Relaxed structures: Zn0.5Cd0.5Se/Cd0.625Mg0.375S0.5625Se0.4375 on InP(001)

Each layer is strained to the substrate's lattice, and an alloy is one quasirandom cell.

Bulk Cd0.625Mg0.375S0.5625Se0.4375, strained in its (001) plane (10 Cd, 6 Mg, 9 S and 7 Se atoms), relaxed in r2SCAN+rVV10:
32
Lattice="8.3226 0 0 0 8.3226 0 0 0 11.8103" pbc="T T T"
Cd 4.179 4.144 0.616
Cd 4.121 0.024 0.701
Cd 8.303 4.083 0.709
Cd 0.042 0.081 0.789
S 2.114 0.084 2.246
Se 6.211 0.01 2.302
Se 2.113 4.106 2.258
Se 6.206 4.154 2.312
Mg 2.15 2.014 3.737
Cd 2.138 6.321 3.703
Mg 6.169 2.078 3.797
Mg 6.176 6.248 3.778
Se 0.017 1.989 5.154
S 4.141 1.992 5.167
S 4.199 6.321 5.224
Se 8.29 6.316 5.212
Cd 4.124 4.139 6.549
Mg 4.165 0.017 6.653
Cd 0.043 4.136 6.669
Mg 8.314 0.009 6.775
S 2.111 0.019 8.015
S 6.208 0.077 8.057
S 2.121 4.145 8.11
Se 6.206 4.088 8.171
Cd 2.14 6.268 9.491
Cd 6.183 6.331 9.544
Mg 6.24 1.973 9.611
Cd 2.089 2.057 9.563
S 8.283 2.05 10.98
S 4.208 2.051 10.978
Se 0.019 6.272 11.05
S 4.141 6.275 11.045

A superlattice of the two layers (27 Cd, 9 Mg, 12 S, 36 Se and 12 Zn atoms), relaxed in r2SCAN:
96
Lattice="8.3226 0 0 0 8.3226 0 0 0 35.3148" pbc="T T T"
Zn 0.023 0.03 0.83
Cd 4.132 0.016 0.783
Cd 0.036 4.13 0.824
Cd 4.122 4.139 0.762
Se 6.343 0.108 2.229
Se 6.221 4.059 2.346
Se 1.976 8.318 2.316
Se 2.099 4.171 2.446
Zn 2.052 2.047 3.705
Zn 6.274 2.048 3.716
Zn 2.05 6.282 3.731
Cd 6.282 6.283 3.748
Se 4.157 1.963 4.997
Se 0.008 2.082 5.102
Se 4.042 6.35 5.136
Se 0.129 6.239 5.243
Zn 0.037 0.041 6.501
Zn 4.122 0.04 6.507
Zn 0.037 4.118 6.517
Cd 4.114 4.111 6.531
Se 6.244 0.007 7.77
Se 2.076 0.126 7.9
Se 6.361 4.162 7.911
Se 1.95 4.049 8.042
Zn 2.045 2.04 9.434
Cd 2.036 6.297 9.43
Cd 6.298 6.299 9.442
Cd 6.297 2.032 9.455
Se 4.047 2.074 10.831
Se 0.133 1.943 10.975
Se 4.164 6.244 10.966
Se 0.008 6.367 11.114
Zn 0.047 0.038 12.528
Cd 4.106 0.043 12.51
Cd 0.044 4.111 12.477
Cd 4.106 4.112 12.493
Se 6.345 0.133 13.91
Se 6.242 4.047 14.017
Se 1.972 0.003 14.067
Se 2.069 4.162 14.156
Zn 2.052 2.061 15.444
Zn 6.268 2.056 15.42
Cd 6.285 6.285 15.409
Zn 2.05 6.264 15.451
Se 4.167 2.05 16.729
Se 8.313 2.07 16.807
Se 4.063 6.271 16.832
Se 0.108 6.257 16.927
Cd 4.109 0.034 18.427
Cd 4.155 4.13 18.352
Cd 0.05 0.044 18.501
Cd -0.001 4.122 18.464
S 2.109 0.08 19.982
Se 2.118 4.098 20.026
Se 6.198 4.158 20.03
Se 6.212 8.322 20.003
Cd 2.137 6.324 21.441
Mg 2.152 1.998 21.466
Mg 6.169 2.065 21.49
Mg 6.162 6.253 21.488
Se 0.008 1.987 22.854
S 4.153 1.988 22.867
S 4.207 6.328 22.943
Se 8.271 6.327 22.923
Cd 4.128 4.136 24.246
Mg 4.178 0.026 24.348
Cd 0.036 4.136 24.361
Mg 8.308 0.022 24.476
S 2.116 0.022 25.694
S 6.208 0.09 25.756
S 2.119 4.143 25.796
Se 6.205 4.084 25.869
Cd 2.091 2.054 27.245
Cd 2.144 6.27 27.168
Cd 6.18 6.335 27.223
Mg 6.231 1.98 27.308
S 8.279 2.042 28.653
S 4.206 2.051 28.669
Se 0.019 6.276 28.72
S 4.143 6.269 28.729
Cd 4.189 4.143 30.119
Cd 4.123 0.018 30.191
Cd 8.295 4.082 30.174
Cd 0.04 0.078 30.273
S 2.11 0.072 31.728
Se 2.096 4.097 31.724
Se 6.213 0.008 31.79
Se 6.228 4.152 31.807
Mg 2.149 2.011 33.186
Cd 2.113 6.304 33.174
Mg 6.183 2.068 33.275
Mg 6.188 6.254 33.256
Se 0.039 1.964 34.637
S 4.133 2.075 34.586
S 4.193 6.242 34.644
Se 8.288 6.355 34.722
